Relaxed crystal structures

GeSi2O6 (C2/c), relaxed in r2SCAN:
{"group": "C2/c", "cell": {"a": 9.356, "b": 8.459, "c": 5.256, "beta": 109.98}, "sites": [["Ge", "4e", 0, 0.0967, 0.25], ["Si", "8f", 0.1987, 0.4099, 0.2472], ["O", "8f", 0.1109, 0.0742, 0.6342], ["O", "8f", 0.141, 0.5036, 0.4592], ["O", "8f", 0.1422, 0.2302, 0.2145]]}

MnSi2O6 (C2/c), relaxed in r2SCAN:
{"group": "C2/c", "cell": {"a": 9.372, "b": 8.437, "c": 5.266, "beta": 110.52}, "sites": [["Mn", "4e", 0, 0.0925, 0.25], ["Si", "8f", 0.1982, 0.4103, 0.2491], ["O", "8f", 0.1121, 0.0774, 0.6346], ["O", "8f", 0.14, 0.5057, 0.4578], ["O", "8f", 0.1396, 0.2296, 0.2155]]}

VSi2O6 (P-1), relaxed in r2SCAN:
{"group": "P-1", "cell": {"a": 6.472, "b": 6.32, "c": 5.301, "alpha": 103.93, "beta": 104.81, "gamma": 84.16}, "sites": [["V", "2i", 0.8981, 0.1007, 0.2415], ["Si", "2i", 0.7862, 0.6218, 0.2496], ["Si", "2i", 0.3891, 0.2106, 0.2529], ["O", "2i", 0.0398, 0.1855, 0.6453], ["O", "2i", 0.811, 0.9582, 0.8696], ["O", "2i", 0.6402, 0.6502, 0.4598], ["O", "2i", 0.3513, 0.3699, 0.0462], ["O", "2i", 0.8999, 0.3758, 0.2271], ["O", "2i", 0.6238, 0.0969, 0.2861]]}

TiSi2O6 (Pbcn), relaxed in r2SCAN:
{"group": "Pbcn", "cell": {"a": 9.027, "b": 8.711, "c": 5.247}, "sites": [["Ti", "4c", 0, 0.1101, 0.75], ["Si", "8d", 0.2968, 0.0856, 0.0911], ["O", "8d", 0.1149, 0.0733, 0.0707], ["O", "8d", 0.3605, 0.2587, 0.1235], ["O", "8d", 0.3568, 0.9885, 0.3308]]}

GeSi2O6 (Pbcn), relaxed in r2SCAN:
{"group": "Pbcn", "cell": {"a": 8.772, "b": 8.442, "c": 5.215}, "sites": [["Ge", "4c", 0, 0.0972, 0.75], ["Si", "8d", 0.3007, 0.0914, 0.0989], ["O", "8d", 0.1102, 0.0757, 0.0757], ["O", "8d", 0.3578, 0.2708, 0.1203], ["O", "8d", 0.3589, 0.9931, 0.3423]]}

TiSi2O6 (Pbca), relaxed in r2SCAN:
{"group": "Pbca", "cell": {"a": 18.017, "b": 8.74, "c": 5.284}, "sites": [["Ti", "8c", 0.374, 0.6407, 0.8939], ["Si", "8c", 0.2749, 0.3345, 0.0598], ["Si", "8c", 0.4761, 0.3336, 0.7904], ["O", "8c", 0.1837, 0.3222, 0.0765], ["O", "8c", 0.3056, 0.5074, 0.0221], ["O", "8c", 0.3045, 0.2351, 0.8232], ["O", "8c", 0.5671, 0.3184, 0.7954], ["O", "8c", 0.4448, 0.5075, 0.7837], ["O", "8c", 0.4455, 0.2472, 0.5435]]}
